Relaxed crystal structures

MgCr2Te4 (Fd-3m), relaxed in PBE:
{"group": "Fd-3m", "origin": 2, "cell": {"a": 11.643}, "sites": [["Mg", "8a", 0.125, 0.125, 0.125], ["Cr", "16d", 0.5, 0.5, 0.5], ["Te", "32e", 0.2636, 0.2636, 0.2636]]}

CrSbSe (P213), relaxed in PBE:
{"group": "P2_13", "cell": {"a": 6.392}, "sites": [["Cr", "4a", -0.0141, -0.0141, -0.0141], ["Sb", "4a", 0.6239, 0.6239, 0.6239], ["Se", "4a", 0.3821, 0.3821, 0.3821]]}

CrSbTe (P213), relaxed in PBE:
{"group": "P2_13", "cell": {"a": 6.653}, "sites": [["Cr", "4a", -0.0002, -0.0002, -0.0002], ["Sb", "4a", 0.6261, 0.6261, 0.6261], ["Te", "4a", 0.378, 0.378, 0.378]]}

CrAsSe (P213), relaxed in PBE:
{"group": "P2_13", "cell": {"a": 6.125}, "sites": [["Cr", "4a", 0.0018, 0.0018, 0.0018], ["As", "4a", 0.6181, 0.6181, 0.6181], ["Se", "4a", 0.3858, 0.3858, 0.3858]]}

CrAsTe (Pmn21), relaxed in PBE:
{"group": "Pmn2_1", "cell": {"a": 3.938, "b": 5.264, "c": 6.417}, "sites": [["Cr", "2a", 0, 0.7778, 0], ["As", "2a", 0, 0.9594, 0.365], ["Te", "2a", 0, 0.5552, 0.6177]]}

CrAsTe (Pca21), relaxed in PBE:
{"group": "Pca2_1", "cell": {"a": 6.385, "b": 6.387, "c": 6.388}, "sites": [["Cr", "4a", 0.0135, 0.2302, -0.005], ["As", "4a", 0.6244, 0.8786, 0.6251], ["Te", "4a", 0.3848, 0.6385, 0.3848]]}
